Relaxed structures: amorphous SiO2/HfO2 with an oxide layer of 75% Ho and 25% W

Each slab has the added oxide between SiO2 below and HfO2 above. Learned potentials melted, quenched and relaxed it. DFT then relaxed only its middle, for up to 12 steps.

A slab (Hf24Ho6O111Si24W2), relaxed in r2SCAN:
167
Lattice="10.5 0 0 0 10.5 0 0 0 30" pbc="T T F"
O 1.002 2.716 5.495
O 2.278 7.878 5.517
O 2.104 0.169 5.558
O 9.487 4.816 5.612
O 1.642 5.239 5.624
O 3.65 2.209 5.76
O 10.461 9.365 5.82
Si 0.465 4.179 6.037
Si 2.14 1.703 6.11
Si 1.547 9.244 6.099
O 4.192 6.049 6.202
Si 2.596 6.413 6.222
O 9.032 7.354 6.203
O 7.857 9.764 6.166
O 6.905 5.936 6.261
O 5.622 3.816 6.359
O 6.033 1.217 6.532
Si 8.516 5.862 6.473
Si 9.152 8.893 6.631
Si 4.952 2.414 6.708
Si 5.515 5.344 6.875
Si 6.982 0.121 7.234
O 0.287 3.91 7.628
O 2.01 1.713 7.746
O 1.738 9.137 7.702
O 2.138 6.531 7.777
O 8.753 5.523 8.037
O 6.092 9.52 8.064
O 8.085 0.843 8.218
O 4.447 2.524 8.258
O 9.304 9.105 8.267
O 5.449 5.414 8.511
O 3.814 0.083 8.626
Si 2.284 7.912 8.599
Si 9.769 4.477 8.728
Si 3.244 1.565 8.788
O 3.886 8.082 8.848
Si 4.805 9.402 9.035
Si 8.689 10.206 9.287
O 8.867 3.45 9.581
O 0.228 5.282 9.76
O 1.518 8.079 10.01
Si 5.425 5.316 10.11
O 7.822 9.133 10.175
O 2.824 1.784 10.32
O 9.303 0.625 10.486
O 3.992 4.65 10.565
O 5.284 9.536 10.564
O 6.682 4.422 10.772
O 5.631 6.712 10.833
Si 8.187 3.867 11
Si 6.711 9.394 11.289
Si 0.183 5.455 11.359
Si 1.249 8.109 11.609
O 9.216 4.864 11.794
Si 8.52 1.047 11.875
Si 2.884 1.561 11.944
O 1.584 4.814 11.934
O 0.101 6.982 11.858
O 7.038 0.361 11.972
O 8.137 2.591 11.95
Si 3.201 4.487 11.98
O 0.694 9.481 12.232
O 2.568 7.68 12.395
O 3.735 0.346 12.516
O 1.338 1.483 12.476
O 3.406 2.988 12.543
O 6.646 8.54 12.638
Ho 5.896 6.558 12.887
O 9.425 0.637 13.132
O 3.936 5.463 13.059
Si 0.514 0.283 13.182
Ho 5.172 9.971 13.832
Hf 2.935 6.943 14.166
O 4.647 7.867 14.279
O 6.665 5.218 14.551
O 0.956 0.192 14.739
O 1.471 7.908 15.056
O 4.618 1.009 15.159
O 2.315 5.322 15.369
O 7.436 7.613 15.715
O 6.613 10.077 15.936
Ho 2.671 1.648 15.965
W 6.633 6.001 16.124
O 7.473 2.791 16.243
O 0.755 3.21 16.228
Hf 0.872 9.231 16.254
O 9.267 9.614 16.301
O 10.417 6.141 16.418
Hf 6.021 1.599 16.53
Si 7.754 9.078 16.471
O 4.977 6.246 16.629
W 1.166 4.892 16.678
O 2.556 10.125 16.663
O 4.364 2.926 16.759
O 7.664 5.286 17.404
Ho 8.954 2.85 17.818
O 2.441 4.959 18.075
O 7.812 8.573 18.062
O 7.764 0.967 18.197
O 2.594 1.587 18.265
O 2.598 8.016 18.306
O 0.068 8.522 18.287
O 10.415 1.187 18.374
O 5.252 1.273 18.444
O 10.422 4.63 18.397
Ho 9.319 6.606 18.44
O 5.189 8.196 18.496
Ho 3.787 9.949 18.508
O 5.062 4.79 18.738
Hf 4.023 3.002 18.762
Hf 3.961 6.571 18.806
Hf 9.226 10.104 18.814
O 7.664 3.197 19.576
O 7.655 6.513 19.848
Hf 1.279 1.397 19.92
Hf 6.624 1.223 19.979
Hf 1.212 4.737 20.04
Hf 6.567 4.8 20.042
Hf 1.378 8.25 19.962
Hf 6.529 8.318 19.978
O 2.521 3.193 20.149
O 2.366 10.062 20.06
O 2.513 6.432 20.248
O 10.467 6.584 20.332
O 7.793 9.98 20.264
O 5.27 10.059 20.411
O 5.276 2.911 20.464
O 0.023 3.018 20.497
O 5.198 6.622 20.494
O 10.43 10.038 20.45
O 1.134 1.29 22.106
O 6.381 1.286 22.094
O 1.138 4.788 22.112
O 6.384 4.793 22.096
O 1.135 8.283 22.105
O 6.383 8.285 22.1
O 3.855 1.279 22.294
O 9.11 1.289 22.295
O 3.86 4.782 22.303
O 9.111 4.785 22.3
O 3.858 8.279 22.3
O 9.109 8.287 22.294
Hf 4.971 3.031 22.578
Hf 10.228 3.037 22.594
Hf 4.977 6.532 22.588
Hf 10.229 6.536 22.591
Hf 4.972 10.031 22.583
Hf 10.226 10.036 22.585
Hf 2.39 1.278 23.691
Hf 7.637 1.286 23.679
Hf 2.393 4.779 23.696
Hf 7.638 4.785 23.683
Hf 2.39 8.278 23.691
Hf 7.641 8.286 23.682
O 6.346 3.038 24.045
O 1.099 3.031 24.069
O 3.542 3.026 24.113
O 8.786 3.034 24.115
O 1.098 6.538 24.068
O 3.542 6.528 24.118
O 6.348 6.537 24.061
O 8.788 6.538 24.109
O 1.099 10.035 24.057
O 3.541 10.028 24.116
O 6.346 10.042 24.052
O 8.787 10.036 24.108

A slab (Hf24Ho6O111Si24W2), relaxed in r2SCAN:
167
Lattice="10.5 0 0 0 10.5 0 0 0 30" pbc="T T F"
O 3.56 4.599 5.386
O 1.228 3.155 5.589
O 6.222 5.467 5.641
O 5.62 2.829 5.713
O 1.014 5.761 5.739
O 0.452 0.403 5.984
Si 5.069 4.354 6.033
Si 2.032 4.522 6.038
O 6.392 0.08 6.097
O 8.871 6.285 6.054
O 6.923 8.059 6.162
O 0.21 8.219 6.244
Si 7.275 6.494 6.396
Si 10.4 6.647 6.541
Si 0.953 1.858 6.55
Si 6.131 1.59 6.665
Si 10.399 9.663 6.917
Si 7.186 9.444 6.976
O 8.786 9.761 7.087
O 2.431 1.623 7.16
O 7.603 1.926 7.224
O 10.278 2.245 7.604
O 4.848 4.446 7.64
O 2.263 4.556 7.65
O 5.017 1.381 7.818
O 8.531 4.134 7.98
O 7.056 6.276 7.987
Si 8.781 2.547 8.112
O 0.083 6.417 8.151
Si 3.51 1.493 8.352
O 0.661 9.747 8.362
O 6.623 9.384 8.512
Si 3.548 4.322 8.609
Si 7.683 5.137 8.918
O 3.064 0.186 9.161
O 3.448 2.837 9.256
O 8.77 8.106 9.437
Si 9.814 6.843 9.54
Si 1.521 10.351 9.62
O 8.844 2.123 9.668
O 3.611 5.367 9.81
Si 7.302 8.767 9.848
O 6.617 4.414 9.898
O 8.794 5.673 9.965
O 0.752 1.151 10.193
O 6.097 7.777 10.467
O 0.478 6.937 10.664
Si 10.018 2.013 10.787
O 1.721 9.39 10.909
O 7.559 9.846 10.973
O 0.099 3.476 11.217
Si 3.778 5.06 11.387
Si 6.498 4.109 11.491
O 4.903 3.965 11.758
Si 5.188 7.777 11.803
O 7.151 2.713 11.878
O 2.42 4.544 12.017
O 4.286 6.463 11.996
O 4.097 8.956 12.049
O 9.361 1.322 12.107
Si 0.303 7.035 12.281
Si 2.489 9.197 12.32
O 7.103 5.321 12.402
Si 0.922 4.11 12.475
O 9.512 7.845 12.646
O 1.732 7.777 12.925
Ho 8.033 9.374 12.911
Si 8.085 1.964 12.974
O 0.303 5.549 12.958
O 6.319 7.75 13.062
O 2.31 10.255 13.502
O 7.372 0.746 13.715
O 1.057 3.046 13.654
Si 6.747 6.225 13.701
O 8.633 3.073 14.005
O 9.835 9.835 14.259
O 5.461 5.649 14.446
Ho 1.816 1.502 14.791
O 7.948 6.439 14.768
Ho 2.173 7.7 15.233
Ho 4.388 4.557 15.797
O 2.925 3.037 15.91
Ho 8.916 2.845 15.988
O 2.582 5.726 16.039
O 0.08 7.754 16.035
W 9.867 9.589 15.975
O 3.624 8.904 16.137
O 1.03 10.307 16.271
O 8.773 0.581 16.367
O 0.457 2.331 16.449
Hf 8.854 6.546 16.535
O 9.976 4.82 16.563
O 8.213 8.654 16.675
O 6.785 3.329 16.75
Hf 1.427 4.144 16.967
O 7.321 5.771 17.609
Hf 4.12 9.369 17.921
O 4.845 5.003 17.954
O 5.833 0.201 18.084
Hf 7.921 10.223 18.145
O 9.959 9.543 18.184
Ho 0.737 0.967 18.293
W 6.513 4.214 18.264
O 1.775 2.873 18.569
O 9.526 6.867 18.578
O 5.171 7.703 18.564
O 2.519 7.996 18.63
O 2.787 0.21 18.699
O 8.965 1.49 18.744
O 1.754 5.375 18.694
O 5.761 2.8 19.149
Hf 3.583 6.197 19.178
Hf 0.6 8.113 19.168
O 7.955 4.226 19.555
O 7.181 9.704 19.95
Hf 5.69 1.022 20.111
Hf 1.841 3.762 20.317
Hf 9.143 5.96 20.274
O 0.882 9.734 20.257
O 4.543 9.711 20.297
Hf 9.137 2.632 20.389
O 10.346 4.344 20.389
O 3.563 4.638 20.379
Hf 5.897 8.136 20.403
Hf 2.672 10.314 20.731
O 0.549 1.903 20.781
O 7.423 6.866 20.846
O 0.28 7.03 20.832
O 3.817 1.564 20.887
O 7.402 1.75 20.931
O 4.143 7.135 20.877
O 2.196 3.194 22.522
O 5.698 3.198 22.519
O 9.19 3.201 22.523
O 2.212 8.443 22.515
O 5.705 8.447 22.515
O 9.198 8.448 22.521
O 2.201 0.668 22.711
O 5.705 0.671 22.71
O 9.203 0.67 22.713
O 2.204 5.916 22.714
O 5.704 5.919 22.717
O 9.204 5.922 22.724
Hf 0.451 1.784 23.004
Hf 3.952 1.785 22.999
Hf 7.452 1.79 23.002
Hf 0.456 7.032 23.004
Hf 3.956 7.035 23.001
Hf 7.452 7.038 23.007
Hf 2.202 4.448 24.107
Hf 5.701 4.448 24.107
Hf 9.2 4.449 24.111
Hf 2.206 9.696 24.1
Hf 5.705 9.7 24.099
Hf 9.203 9.701 24.105
O 0.454 0.343 24.53
O 3.953 0.347 24.524
O 7.455 0.35 24.527
O 0.446 3.152 24.477
O 3.951 3.154 24.474
O 7.445 3.156 24.48
O 0.456 5.594 24.537
O 3.95 5.598 24.532
O 7.451 5.599 24.536
O 0.461 8.402 24.471
O 3.96 8.405 24.472
O 7.45 8.407 24.479

A slab (Hf24Ho6O111Si24W2), relaxed in r2SCAN:
167
Lattice="10.5 0 0 0 10.5 0 0 0 30" pbc="T T F"
O 6.117 7.909 5.438
O 3.55 8.438 5.377
O 8.722 7.001 5.609
O 0.806 8.001 5.571
O 2.307 5.9 5.818
O 5.354 0.035 6.036
Si 2.321 7.546 5.999
O 6.654 5.325 6.079
Si 4.986 8.916 6.063
Si 7.18 6.887 6.169
O 6.625 2.439 6.441
Si 10.06 7.42 6.475
O 7.717 10.283 6.905
Si 6.469 0.862 6.961
O 0.992 3.598 7.012
Si 6.401 3.985 7.022
Si 1.484 5.181 7.066
O 0.138 6.085 7.236
O 9.618 8.591 7.527
O 4.889 4.062 7.591
O 2.421 7.739 7.614
O 7.299 7.582 7.655
O 4.834 8.659 7.67
Si 8.091 9.01 7.892
O 7.447 4.266 8.221
Si 1.266 2.675 8.347
O 2.571 5.163 8.292
O 0.709 1.144 8.459
O 2.889 2.609 8.538
Si 3.432 8.661 8.464
O 2.777 10.134 8.457
O 6.251 1.048 8.585
Si 3.678 4.028 8.658
Si 1.48 0.056 9.339
O 8.289 9.583 9.416
O 0.899 3.521 9.654
O 0.471 9.363 9.744
Si 7.667 4.47 9.808
O 3.569 8.162 9.993
Si 5.914 0.611 10.102
O 7.813 6.068 10.052
O 9.021 3.697 10.227
O 4.149 4.313 10.153
Si 9.527 9.44 10.489
O 5.669 9.548 10.459
O 4.565 1.417 10.553
O 10.383 5.876 10.603
O 1.944 0.81 10.691
Si 10.469 4.257 10.684
O 6.713 3.776 10.984
O 7.067 1.187 11.06
Si 8.964 6.508 11.129
Si 4.458 8.735 11.236
O 9.186 8.092 11.31
Si 3.334 0.922 11.473
O 9.739 0.133 11.572
Si 7.206 2.516 11.962
O 3.648 9.933 12.06
O 0.46 3.877 12.171
Ho 4.41 3.955 12.191
O 4.807 7.608 12.287
O 8.53 5.816 12.501
O 8.698 2.347 12.575
O 3.193 2.007 12.658
Si 9.288 0.872 12.938
O 6.152 2.676 13.184
O 2.758 4.909 13.194
Si 1.245 4.494 13.437
O 8.037 10.473 13.495
O 10.415 1.067 14.129
O 5.384 4.977 14.065
O 7.1 7.917 14.097
O 0.471 5.753 14.174
Ho 5.072 7.046 14.284
Ho 8.845 6.406 14.403
Ho 2.39 1.293 14.545
Si 8.003 9.199 14.451
O 1.174 3.324 14.622
O 9.486 8.56 14.709
Hf 6.261 3.537 15.121
O 8.095 2.69 15.214
O 4.304 2.501 15.33
O 3.977 10.227 15.28
O 3.039 7.367 15.601
Hf 9.922 2.554 15.678
O 7.446 5.195 15.716
O 1.577 9.641 16.02
O 7.56 9.739 15.954
Ho 1.436 5.725 16.142
O 5.353 8.158 16.34
W 3.249 9.028 16.354
O 10.091 4.43 16.52
O 2.175 1.913 16.608
Ho 9.991 9.304 16.747
O 3.106 4.551 16.895
Si 6.796 8.603 16.914
W 3.649 2.907 17.058
O 0.171 7.161 17.12
O 8.032 7.54 17.094
O 9.668 1.148 17.16
O 5.546 3.267 17.33
Hf 8.473 5.429 17.448
O 3.338 9.317 18.147
O 8.149 3.51 18.198
O 6.598 9.432 18.284
O 6.97 5.695 18.814
O 2.242 6.23 18.819
O 0.417 9.21 18.81
Hf 9.013 1.869 18.924
O 3.366 2.398 18.86
Hf 0.551 7.159 19.134
O 9.583 5.768 19.206
Hf 6.362 3.705 19.345
O 0.231 2.523 19.578
O 7.028 1.738 19.785
O 8.852 0.056 19.944
O 4.67 4.547 19.978
Hf 6.767 9.991 20.074
Hf 2.022 2.576 20.303
Hf 3.378 9.409 20.267
O 4.935 0.059 20.416
Hf 3.435 5.942 20.401
O 4.304 7.733 20.38
Hf 8.066 6.334 20.452
O 9.679 7.787 20.67
Hf 10.404 9.588 20.717
O 1.76 0.592 20.887
O 7.073 8.074 20.88
O 1.697 8.159 20.869
O 1.981 4.456 20.953
O 7.321 4.491 20.978
O 3.216 2.675 22.568
O 8.465 2.672 22.567
O 3.217 6.163 22.567
O 8.466 6.169 22.566
O 3.22 9.664 22.562
O 8.472 9.666 22.566
O 0.686 2.667 22.757
O 5.937 2.669 22.761
O 0.687 6.166 22.758
O 5.938 6.167 22.763
O 0.692 9.667 22.765
O 5.942 9.665 22.755
Hf 1.803 0.919 23.047
Hf 7.055 0.919 23.043
Hf 1.807 4.418 23.049
Hf 7.056 4.418 23.049
Hf 1.806 7.916 23.045
Hf 7.058 7.916 23.048
Hf 4.471 9.665 24.146
Hf 4.468 2.667 24.154
Hf 9.717 2.667 24.151
Hf 4.469 6.165 24.154
Hf 9.72 6.166 24.152
Hf 9.719 9.666 24.154
O 3.172 0.919 24.518
O 8.42 0.921 24.519
O 3.173 4.424 24.527
O 8.424 4.424 24.524
O 3.176 7.918 24.517
O 8.426 7.919 24.524
O 0.362 0.919 24.576
O 5.613 0.914 24.568
O 0.367 4.415 24.575
O 5.617 4.414 24.578
O 0.368 7.914 24.575
O 5.618 7.919 24.575

A slab (Hf24Ho6O111Si24W2), relaxed in r2SCAN:
167
Lattice="10.5 0 0 0 10.5 0 0 0 29" pbc="T T F"
O 10.174 3.996 5.025
O 0.719 6.55 5.092
O 10.313 9.225 5.185
O 7.575 3.194 5.326
O 9.475 1.37 5.416
O 2.319 4.42 5.403
O 6.128 1.006 5.502
Si 9.132 2.937 5.733
O 4.923 3.544 5.677
Si 0.816 5 5.657
Si 0.765 8.012 5.796
O 4.152 6.164 5.945
O 2.261 8.677 5.856
Si 6.217 2.586 6.004
Si 10.264 0.127 6.069
O 5.412 8.695 6.079
Si 3.755 4.588 6.176
O 3.888 0.28 6.256
O 1.303 0.606 6.285
Si 5.433 10.312 6.397
Si 2.505 10.096 6.658
Si 4.936 7.294 6.822
O 9.269 3.171 7.337
O 0.504 5.069 7.255
O 6.242 6.45 7.269
O 0.287 7.834 7.34
O 9.679 10.195 7.532
O 6.409 2.52 7.629
O 3.454 4.271 7.739
O 8.171 8.088 7.69
O 6.099 10.469 7.88
Si 9.75 4.507 8.122
O 4.032 7.667 8.126
Si 9.619 8.668 8.09
O 8.523 5.543 8.248
Si 7.463 6.754 8.262
O 2.544 9.824 8.25
Si 6.594 1.3 8.69
Si 3.192 8.614 9.164
Si 3.432 3.898 9.299
O 8.042 1.137 9.37
O 2.948 2.404 9.569
O 10.312 4.047 9.565
O 9.904 8.409 9.668
O 7.002 6.992 9.798
O 5.648 1.821 9.941
O 4.921 4.209 9.892
O 1.965 7.84 9.909
O 2.355 4.9 10.017
O 4.038 9.384 10.271
Si 0.884 4.671 10.607
Si 0.53 7.704 10.631
Ho 3.691 0.887 10.774
Si 6.028 3.361 10.78
O 7.181 4.579 10.835
Si 8.193 1.034 10.994
O 0.257 6.129 10.988
Si 7.015 6.142 11.159
O 7.305 10.197 11.435
O 9.653 0.942 11.549
O 7.309 2.302 11.62
O 0.954 3.751 11.949
O 0.346 8.352 12.1
O 5.205 3.276 12.234
O 5.768 6.444 12.183
O 2.011 1.197 12.309
O 8.067 6.857 12.315
O 4.995 0.547 12.662
Si 6.416 10.241 12.771
Si 1.413 2.589 12.959
Ho 0.253 10.286 12.973
Si 6.677 7.229 13.304
O 6.181 8.778 13.35
W 6.29 2.478 13.54
O 7.178 0.788 13.824
Ho 9.882 7.082 13.893
O 2.608 2.995 14.02
O 0.255 2.21 14.07
O 7.507 3.601 14.135
O 4.333 6.111 14.269
O 1.481 6.438 14.403
O 1.865 9.729 14.414
Ho 3.509 0.61 14.459
O 9.871 9.027 14.631
O 5.081 2.404 14.779
O 7.237 6.95 14.76
W 2.999 6.185 15.329
Ho 8.917 2.72 15.645
Hf 1.615 3.048 15.787
O 0.079 4.32 15.76
O 1.997 1.087 16.055
O 9.512 6.741 16.127
Hf 0.674 9.812 16.081
O 9.817 0.758 16.208
O 4.516 0.219 16.265
O 2.918 4.567 16.29
O 3.299 7.595 16.345
O 7.313 2.049 16.773
Ho 7.525 7.752 16.779
Si 9.92 5.375 16.878
O 8.594 4.492 17.184
O 7.319 9.833 17.347
Hf 5.926 0.858 17.622
O 2.086 9.477 17.643
Hf 2.98 0.818 17.895
O 1.848 2.729 17.858
O 5.809 7.375 17.931
O 10.074 9.324 17.933
O 0.47 5.687 18.046
Hf 8.859 0.49 18.096
O 4.438 2.317 18.056
O 9.749 2.38 18.115
Hf 3.876 8.218 18.35
O 3.79 5.933 18.398
Hf 3.357 4.024 18.566
O 4.48 10.155 18.747
Hf 8.056 3.403 18.939
O 7.286 1.467 19.143
O 7.078 5.04 19.162
O 2.103 7.775 19.454
O 1.811 0.761 19.561
Hf 0.607 2.488 19.647
Hf 5.484 6.012 19.631
Hf 0.747 9.357 19.609
O 1.791 4.193 19.872
Hf 1.054 6.156 19.911
O 9.851 0.571 19.971
O 9.633 3.986 20.071
O 4.581 4.239 20.097
O 10.165 7.655 20.119
O 4.603 7.739 20.157
O 2.844 2.457 21.696
O 8.095 2.459 21.701
O 2.836 5.943 21.699
O 8.086 5.943 21.701
O 2.843 9.447 21.698
O 8.095 9.447 21.699
O 0.119 2.449 21.891
O 5.37 2.452 21.893
O 0.113 5.945 21.895
O 5.362 5.951 21.9
O 0.119 9.444 21.887
O 5.365 9.448 21.894
Hf 4.254 0.701 22.182
Hf 9.505 0.696 22.181
Hf 4.249 4.2 22.186
Hf 9.495 4.196 22.186
Hf 4.249 7.698 22.186
Hf 9.501 7.694 22.183
Hf 1.586 2.448 23.278
Hf 6.837 2.451 23.283
Hf 1.581 5.943 23.282
Hf 6.832 5.949 23.286
Hf 1.585 9.444 23.278
Hf 6.835 9.448 23.28
O 2.877 0.7 23.647
O 8.128 0.701 23.647
O 0.438 0.694 23.706
O 5.689 0.7 23.709
O 0.431 4.195 23.712
O 2.873 4.197 23.657
O 5.681 4.199 23.715
O 8.123 4.199 23.662
O 0.434 7.697 23.711
O 2.873 7.696 23.653
O 5.684 7.703 23.716
O 8.125 7.696 23.651

A slab (Hf24Ho6O111Si24W2), relaxed in r2SCAN:
167
Lattice="10.5 0 0 0 10.5 0 0 0 30" pbc="T T F"
O 3.506 0.895 5.409
O 6.03 0.002 5.536
O 8.492 1.073 5.637
O 0.724 1.404 5.559
O 3.828 8.836 5.848
Si 4.524 10.298 6.072
Si 2.151 1.126 6.292
Si 9.848 1.529 6.416
O 1.508 7.546 6.409
Si 7.138 0.727 6.482
O 4.62 3.964 6.521
O 7.426 4.479 6.465
O 1.972 4.996 6.618
O 9.909 5.659 6.699
O 9.697 3.078 6.823
Si 2.565 8.672 6.892
O 1.912 10.171 7.014
O 6.497 2.115 7.052
Si 6.124 3.7 7.124
Si 0.924 6.165 7.083
O 2.488 2.455 7.188
Si 3.104 3.962 7.188
Si 8.919 4.444 7.171
O 4.598 0.019 7.71
O 9.974 0.565 7.729
O 7.571 10.186 7.665
O 3.237 8.404 8.367
Si 8.942 10.105 8.547
O 6.092 4.233 8.667
O 3.309 4.565 8.653
O 0.801 6.593 8.652
O 8.658 4.427 8.79
O 9.435 8.549 8.782
Si 4.135 9.627 8.995
Si 10.312 7.465 9.554
Si 7.325 4.148 9.713
O 3.298 0.143 9.913
O 5.28 8.932 9.891
O 8.645 0.052 10.064
O 9.228 6.464 10.116
Si 2.818 4.221 10.163
O 1.194 4.375 10.299
O 7.312 2.672 10.357
O 3.121 2.715 10.571
O 0.009 1.929 10.906
O 0.496 8.095 10.904
Si 0.098 3.433 11.005
O 7.338 5.199 10.975
Si 3.542 1.236 11.102
O 3.447 5.295 11.186
O 5.158 1.431 11.274
Si 5.649 8.531 11.427
Si 8.789 5.755 11.463
O 7.257 8.777 11.517
Si 8.199 10.107 11.534
Si 6.581 2.042 11.67
O 5.394 6.936 11.676
O 9.662 4.442 11.835
O 7.46 0.82 12.254
Si 10.225 8.154 12.326
O 2.765 0.73 12.387
Si 4.193 6.104 12.359
O 9.38 9.527 12.531
O 9.16 6.903 12.606
O 4.914 9.326 12.583
O 6.503 3.246 12.744
O 3.308 7.049 13.327
O 4.65 4.992 13.51
O 0.863 8.179 13.471
Ho 3.079 9.514 13.553
O 9.164 2.327 13.756
Si 5.611 3.719 13.988
O 4.723 2.432 14.393
Ho 8.071 8.71 14.961
Si 0.863 7.847 15.104
O 3.16 0.504 15.237
O 6.39 4.322 15.247
O 8.262 0.298 15.3
Ho 3.295 6.002 15.291
W 9.499 1.919 15.377
O 0.984 6.263 15.421
O 0.454 0.88 15.481
O 2.826 3.845 15.486
O 2.3 8.447 15.581
O 8.374 6.583 15.786
O 10.181 8.67 15.777
W 3.437 2.186 15.852
O 10.21 3.581 15.862
O 6.29 9.092 16.07
O 4.911 6.584 16.579
Ho 6.678 0.67 16.732
Hf 10.003 5.411 16.728
Hf 6.81 5.664 16.686
O 8.252 2.146 16.891
O 4.892 2.217 16.958
Ho 1.448 10.093 16.978
O 2.255 1.862 17.27
O 8.39 4.64 17.544
Ho 5.199 8.322 17.985
O 10.069 6.898 18.219
O 7.111 7.131 18.312
O 3.311 9.649 18.253
O 0.369 4.521 18.425
O 6.214 4.728 18.425
O 7.112 9.776 18.446
O 10.251 9.734 18.454
O 3.282 4.389 18.579
O 10.363 2.009 18.666
Hf 8.58 2.926 18.795
Hf 4.972 3.219 18.901
Hf 8.752 8.295 18.867
O 6.617 1.94 18.952
Hf 1.686 2.953 19.018
O 3.756 1.854 19.538
O 4.945 6.853 19.826
Hf 10.496 5.787 20.017
O 1.7 6.77 20.008
Hf 3.183 0.009 20.109
Hf 10.364 0.406 20.127
Hf 6.836 5.821 20.054
Hf 6.968 0.315 20.181
Hf 3.318 5.71 20.174
O 1.57 1.44 20.333
O 8.457 4.327 20.349
O 8.656 6.888 20.347
O 8.616 1.518 20.367
O 5.126 9.824 20.515
O 1.575 4.252 20.636
O 5.111 4.286 20.638
O 1.5 9.514 20.648
O 8.581 9.498 20.576
O 3.324 0.21 22.248
O 6.828 0.211 22.25
O 10.329 0.212 22.244
O 3.315 5.462 22.24
O 6.82 5.46 22.236
O 10.33 5.461 22.24
O 3.327 2.934 22.441
O 6.831 2.935 22.438
O 10.33 2.934 22.443
O 3.323 8.185 22.441
O 6.825 8.185 22.433
O 10.323 8.186 22.436
Hf 8.581 4.049 22.725
Hf 1.578 4.052 22.729
Hf 5.077 4.051 22.722
Hf 1.573 9.302 22.729
Hf 5.075 9.302 22.732
Hf 8.575 9.302 22.728
Hf 3.329 1.465 23.831
Hf 6.83 1.468 23.831
Hf 10.329 1.463 23.832
Hf 3.321 6.713 23.826
Hf 6.822 6.715 23.821
Hf 10.323 6.716 23.825
O 1.576 0.171 24.203
O 5.078 0.172 24.205
O 8.583 0.172 24.202
O 1.574 5.422 24.202
O 5.071 5.421 24.191
O 8.574 5.424 24.192
O 1.58 2.614 24.259
O 5.081 2.614 24.251
O 8.579 2.615 24.258
O 1.57 7.865 24.255
O 5.075 7.862 24.253
O 8.571 7.864 24.252
